Relaxed structures from a DFT study of CHF3 adsorbed on bare Ti(0001)

They can include metastable forms and reference structures, such as a clean host or a free molecule. Learned potentials proposed many of the starting structures, and made any amorphous part.

A slab (CF3HTi64, net moment 0.6 μB), relaxed in r2SCAN+rVV10 with the first 32 atoms held:
69
Lattice="11.7103 0 0 -5.8552 10.1414 0 0 0 24" pbc="T T F"
Ti 0 1.69 5
Ti 2.928 1.69 5
Ti 5.855 1.69 5
Ti 8.783 1.69 5
Ti -1.464 4.226 5
Ti 1.464 4.226 5
Ti 4.391 4.226 5
Ti 7.319 4.226 5
Ti -2.928 6.761 5
Ti 0 6.761 5
Ti 2.928 6.761 5
Ti 5.855 6.761 5
Ti -4.391 9.296 5
Ti -1.464 9.296 5
Ti 1.464 9.296 5
Ti 4.391 9.296 5
Ti 1.464 0.845 7.313
Ti 4.391 0.845 7.313
Ti 7.319 0.845 7.313
Ti 10.246 0.845 7.313
Ti 0 3.381 7.313
Ti 2.928 3.381 7.313
Ti 5.855 3.381 7.313
Ti 8.783 3.381 7.313
Ti -1.464 5.916 7.313
Ti 1.464 5.916 7.313
Ti 4.391 5.916 7.313
Ti 7.319 5.916 7.313
Ti -2.928 8.451 7.313
Ti 0 8.451 7.313
Ti 2.928 8.451 7.313
Ti 5.855 8.451 7.313
Ti 0.004 1.719 9.753
Ti 2.945 1.678 9.764
Ti 5.857 1.686 9.784
Ti 8.773 1.68 9.764
Ti -1.458 4.223 9.779
Ti 1.462 4.225 9.778
Ti 4.409 4.224 9.767
Ti 7.31 4.221 9.767
Ti -2.9 6.747 9.76
Ti 2.908 6.745 9.761
Ti 0.004 6.756 9.775
Ti 5.857 6.802 9.792
Ti -4.429 9.268 9.79
Ti -1.468 9.31 9.767
Ti 1.474 9.309 9.767
Ti 4.435 9.269 9.79
Ti 1.461 0.847 11.932
Ti 10.25 0.848 11.933
Ti 4.388 5.918 11.949
Ti 7.324 5.918 11.946
Ti -2.927 8.449 11.948
Ti 2.929 8.45 11.948
Ti 4.392 0.846 11.989
Ti 7.319 0.847 11.986
Ti 0.001 3.384 11.988
Ti 2.929 3.378 11.961
Ti 5.856 3.377 11.983
Ti 8.782 3.378 11.962
Ti -1.457 5.912 11.985
Ti 1.459 5.912 11.985
Ti 0.001 8.455 11.958
Ti 5.855 8.45 12.102
F 5.88 8.39 14.653
H 0.102 0.226 15.03
C 5.691 9.43 15.526
F 4.414 9.414 15.891
F -5.258 9.193 16.587

A slab (CF3HTi64, net moment 0.6 μB), relaxed in r2SCAN+rVV10 with the first 32 atoms held:
69
Lattice="11.7103 0 0 -5.8552 10.1414 0 0 0 24" pbc="T T F"
Ti 0 1.69 5
Ti 2.928 1.69 5
Ti 5.855 1.69 5
Ti 8.783 1.69 5
Ti -1.464 4.226 5
Ti 1.464 4.226 5
Ti 4.391 4.226 5
Ti 7.319 4.226 5
Ti -2.928 6.761 5
Ti 0 6.761 5
Ti 2.928 6.761 5
Ti 5.855 6.761 5
Ti -4.391 9.296 5
Ti -1.464 9.296 5
Ti 1.464 9.296 5
Ti 4.391 9.296 5
Ti 1.464 0.845 7.313
Ti 4.391 0.845 7.313
Ti 7.319 0.845 7.313
Ti 10.246 0.845 7.313
Ti 0 3.381 7.313
Ti 2.928 3.381 7.313
Ti 5.855 3.381 7.313
Ti 8.783 3.381 7.313
Ti -1.464 5.916 7.313
Ti 1.464 5.916 7.313
Ti 4.391 5.916 7.313
Ti 7.319 5.916 7.313
Ti -2.928 8.451 7.313
Ti 0 8.451 7.313
Ti 2.928 8.451 7.313
Ti 5.855 8.451 7.313
Ti 0.041 1.669 9.793
Ti 2.892 1.662 9.793
Ti 5.852 1.703 9.768
Ti 8.79 1.701 9.766
Ti -1.467 4.214 9.768
Ti 1.469 4.249 9.758
Ti 4.404 4.212 9.766
Ti 7.319 4.223 9.784
Ti -2.938 6.747 9.762
Ti 0 6.762 9.778
Ti 2.928 6.763 9.776
Ti 5.878 6.758 9.767
Ti -4.395 9.343 9.785
Ti -1.431 9.287 9.755
Ti 1.469 9.288 9.778
Ti 4.37 9.279 9.76
Ti 10.247 0.84 11.947
Ti 0.004 3.383 11.949
Ti 2.926 3.38 11.946
Ti -2.925 8.451 11.921
Ti 5.854 8.451 11.944
Ti 4.39 0.839 11.951
Ti 7.318 0.846 11.959
Ti 5.857 3.381 11.987
Ti 8.782 3.382 11.983
Ti -1.467 5.915 11.965
Ti 1.464 5.923 11.981
Ti 4.396 5.916 11.959
Ti 7.32 5.914 11.988
Ti 0.003 8.449 11.987
Ti 2.924 8.447 11.988
Ti 1.462 0.843 12.1
F 1.44 0.887 14.657
H -3.723 9.177 15.041
C 2.066 0.018 15.513
F 3.268 0.518 15.78
F -4.506 10.127 16.63

A slab (CF3HTi64, net moment 0.6 μB), relaxed in r2SCAN+rVV10 with the first 32 atoms held:
69
Lattice="11.7103 0 0 -5.8552 10.1414 0 0 0 24" pbc="T T F"
Ti 0 1.69 5
Ti 2.928 1.69 5
Ti 5.855 1.69 5
Ti 8.783 1.69 5
Ti -1.464 4.226 5
Ti 1.464 4.226 5
Ti 4.391 4.226 5
Ti 7.319 4.226 5
Ti -2.928 6.761 5
Ti 0 6.761 5
Ti 2.928 6.761 5
Ti 5.855 6.761 5
Ti -4.391 9.296 5
Ti -1.464 9.296 5
Ti 1.464 9.296 5
Ti 4.391 9.296 5
Ti 1.464 0.845 7.313
Ti 4.391 0.845 7.313
Ti 7.319 0.845 7.313
Ti 10.246 0.845 7.313
Ti 0 3.381 7.313
Ti 2.928 3.381 7.313
Ti 5.855 3.381 7.313
Ti 8.783 3.381 7.313
Ti -1.464 5.916 7.313
Ti 1.464 5.916 7.313
Ti 4.391 5.916 7.313
Ti 7.319 5.916 7.313
Ti -2.928 8.451 7.313
Ti 0 8.451 7.313
Ti 2.928 8.451 7.313
Ti 5.855 8.451 7.313
Ti 0.045 1.663 9.786
Ti 2.889 1.666 9.794
Ti 5.854 1.7 9.767
Ti 8.788 1.705 9.764
Ti -1.475 4.214 9.764
Ti 4.404 4.209 9.767
Ti 7.319 4.225 9.784
Ti 1.474 4.254 9.757
Ti -2.937 6.756 9.767
Ti 0.005 6.754 9.777
Ti 2.922 6.764 9.778
Ti 5.875 6.758 9.767
Ti -4.391 9.341 9.793
Ti -1.438 9.281 9.757
Ti 1.472 9.294 9.777
Ti 4.371 9.273 9.757
Ti 4.391 0.84 11.946
Ti 10.245 0.842 11.932
Ti 0.002 3.382 11.93
Ti 2.923 3.381 11.95
Ti -2.924 8.453 11.945
Ti 5.852 8.454 11.949
Ti 7.321 0.849 11.962
Ti 5.857 3.38 11.986
Ti 8.782 3.38 11.987
Ti -1.466 5.911 11.963
Ti 1.464 5.92 11.989
Ti 4.392 5.915 11.956
Ti 7.32 5.913 11.985
Ti 0.007 8.447 11.979
Ti 2.923 8.448 11.989
Ti 1.461 0.846 12.106
F 1.528 0.81 14.636
H -0.155 1.865 14.974
C 0.613 1.317 15.526
F 0.102 0.288 16.192
F 1.277 2.1 16.367

A slab (CF3HTi64, net moment 0.6 μB), relaxed in r2SCAN+rVV10 with the first 32 atoms held:
69
Lattice="11.7103 0 0 -5.8552 10.1414 0 0 0 24" pbc="T T F"
Ti 0 1.69 5
Ti 2.928 1.69 5
Ti 5.855 1.69 5
Ti 8.783 1.69 5
Ti -1.464 4.226 5
Ti 1.464 4.226 5
Ti 4.391 4.226 5
Ti 7.319 4.226 5
Ti -2.928 6.761 5
Ti 0 6.761 5
Ti 2.928 6.761 5
Ti 5.855 6.761 5
Ti -4.391 9.296 5
Ti -1.464 9.296 5
Ti 1.464 9.296 5
Ti 4.391 9.296 5
Ti 1.464 0.845 7.313
Ti 4.391 0.845 7.313
Ti 7.319 0.845 7.313
Ti 10.246 0.845 7.313
Ti 0 3.381 7.313
Ti 2.928 3.381 7.313
Ti 5.855 3.381 7.313
Ti 8.783 3.381 7.313
Ti -1.464 5.916 7.313
Ti 1.464 5.916 7.313
Ti 4.391 5.916 7.313
Ti 7.319 5.916 7.313
Ti -2.928 8.451 7.313
Ti 0 8.451 7.313
Ti 2.928 8.451 7.313
Ti 5.855 8.451 7.313
Ti -0.002 1.73 9.792
Ti 2.953 1.675 9.762
Ti 5.857 1.688 9.776
Ti 8.766 1.673 9.759
Ti -1.42 4.208 9.792
Ti 1.429 4.194 9.784
Ti 4.388 4.24 9.768
Ti 7.323 4.235 9.765
Ti -2.933 6.746 9.768
Ti -0.005 6.788 9.756
Ti 2.947 6.752 9.762
Ti 5.858 6.759 9.784
Ti -4.402 9.291 9.767
Ti -1.457 9.298 9.778
Ti 1.462 9.291 9.778
Ti 4.407 9.296 9.769
Ti 1.466 0.848 11.948
Ti 2.928 3.379 11.948
Ti 8.782 3.378 11.943
Ti 1.462 5.918 11.921
Ti 4.396 0.843 11.987
Ti 7.313 0.84 11.98
Ti 10.243 0.846 11.954
Ti 5.852 3.384 11.962
Ti -1.459 5.918 11.954
Ti 4.392 5.917 11.988
Ti 7.317 5.915 11.984
Ti -2.929 8.449 11.959
Ti 2.929 8.449 11.963
Ti 5.854 8.448 11.984
Ti 0 8.454 11.988
Ti 0.001 3.38 12.092
F -0.033 3.351 14.677
H 1.034 5.01 15.079
C 0.232 4.406 15.508
F -0.892 5.105 15.637
F 0.569 3.9 16.689

A slab (CF3HTi64, net moment 11.5 μB), relaxed in rev-vdW-DF2 with the first 32 atoms held:
69
Lattice="11.6682 0 0 -5.8341 10.1049 0 0 0 23.9136" pbc="T T F"
Ti 0 1.684 4.982
Ti 2.917 1.684 4.982
Ti 5.834 1.684 4.982
Ti 8.751 1.684 4.982
Ti -1.459 4.211 4.982
Ti 1.459 4.211 4.982
Ti 4.375 4.211 4.982
Ti 7.293 4.211 4.982
Ti -2.917 6.737 4.982
Ti 0 6.737 4.982
Ti 2.917 6.737 4.982
Ti 5.834 6.737 4.982
Ti -4.375 9.262 4.982
Ti -1.459 9.262 4.982
Ti 1.459 9.262 4.982
Ti 4.375 9.262 4.982
Ti 1.459 0.842 7.287
Ti 4.375 0.842 7.287
Ti 7.293 0.842 7.287
Ti 10.209 0.842 7.287
Ti 0 3.369 7.287
Ti 2.918 3.369 7.287
Ti 5.834 3.369 7.287
Ti 8.751 3.369 7.287
Ti -1.459 5.895 7.287
Ti 1.459 5.895 7.287
Ti 4.375 5.895 7.287
Ti 7.293 5.895 7.287
Ti -2.917 8.421 7.287
Ti 0 8.421 7.287
Ti 2.918 8.421 7.287
Ti 5.834 8.421 7.287
Ti 2.976 1.652 9.646
Ti 8.678 1.653 9.643
Ti -0.009 6.827 9.626
Ti 5.825 1.679 9.689
Ti -0.01 1.784 9.701
Ti -1.381 4.162 9.685
Ti 1.365 4.16 9.685
Ti 4.34 4.257 9.679
Ti 7.311 4.257 9.686
Ti -2.964 6.717 9.678
Ti 2.948 6.714 9.674
Ti 5.823 6.73 9.697
Ti -4.418 9.269 9.678
Ti -1.455 9.271 9.695
Ti 1.436 9.271 9.696
Ti 4.406 9.272 9.682
Ti 1.401 5.857 11.748
Ti 1.45 0.911 11.778
Ti 10.218 0.915 11.784
Ti 2.848 3.345 11.775
Ti 8.829 3.342 11.777
Ti 5.832 3.378 11.8
Ti -1.396 5.854 11.75
Ti -2.921 8.418 11.815
Ti 2.924 8.414 11.81
Ti 4.385 0.836 11.87
Ti 7.289 0.84 11.866
Ti 4.389 5.894 11.887
Ti 7.284 5.901 11.889
Ti -0.001 8.413 11.879
Ti 5.842 8.403 11.865
Ti 0.007 3.388 12.296
F 0.014 3.438 14.544
H 0.036 5.459 14.843
C 0.052 4.535 15.444
F -1.011 4.407 16.232
F 1.166 4.396 16.155

A slab (CF3HTi64, net moment 3.9 μB), relaxed in vdW-DF2 with the first 32 atoms held:
69
Lattice="11.8977 0 0 -5.9488 10.3037 0 0 0 24.384" pbc="T T F"
Ti 0 1.717 5.08
Ti 2.975 1.717 5.08
Ti 5.949 1.717 5.08
Ti 8.924 1.717 5.08
Ti -1.487 4.294 5.08
Ti 1.487 4.294 5.08
Ti 4.461 4.294 5.08
Ti 7.436 4.294 5.08
Ti -2.975 6.869 5.08
Ti 0 6.869 5.08
Ti 2.975 6.869 5.08
Ti 5.949 6.869 5.08
Ti -4.461 9.445 5.08
Ti -1.487 9.445 5.08
Ti 1.487 9.445 5.08
Ti 4.461 9.445 5.08
Ti 1.487 0.859 7.43
Ti 4.461 0.859 7.43
Ti 7.436 0.859 7.43
Ti 10.41 0.859 7.43
Ti 0 3.435 7.43
Ti 2.975 3.435 7.43
Ti 5.949 3.435 7.43
Ti 8.924 3.435 7.43
Ti -1.487 6.011 7.43
Ti 1.487 6.011 7.43
Ti 4.461 6.011 7.43
Ti 7.436 6.011 7.43
Ti -2.975 8.586 7.43
Ti 0 8.586 7.43
Ti 2.975 8.586 7.43
Ti 5.949 8.586 7.43
Ti 3.028 1.679 9.828
Ti 8.862 1.689 9.832
Ti -0.012 6.946 9.827
Ti 5.936 1.715 9.88
Ti -0.004 1.814 9.888
Ti 1.397 4.25 9.869
Ti -1.412 4.253 9.885
Ti 4.447 4.335 9.861
Ti 7.447 4.326 9.874
Ti -3.004 6.842 9.875
Ti 2.996 6.843 9.865
Ti 5.936 6.872 9.879
Ti -4.506 9.444 9.868
Ti 1.471 9.449 9.881
Ti -1.483 9.456 9.88
Ti 4.491 9.451 9.871
Ti 1.488 0.923 12.013
Ti 10.42 0.926 12.016
Ti 2.914 3.413 11.992
Ti 5.946 3.442 12.048
Ti 8.993 3.407 12.014
Ti -1.425 5.972 12.014
Ti 1.437 5.965 11.996
Ti -2.977 8.585 12.045
Ti 2.983 8.578 12.042
Ti 4.468 0.854 12.102
Ti 7.435 0.858 12.087
Ti 4.473 6.008 12.11
Ti 7.419 6.015 12.103
Ti 0 8.588 12.099
Ti 5.952 8.567 12.1
Ti 0.023 3.442 12.516
F 0.016 3.431 14.838
H 1.767 4.415 15.257
C 0.93 3.979 15.801
F 0.236 4.89 16.509
F 1.297 2.96 16.599
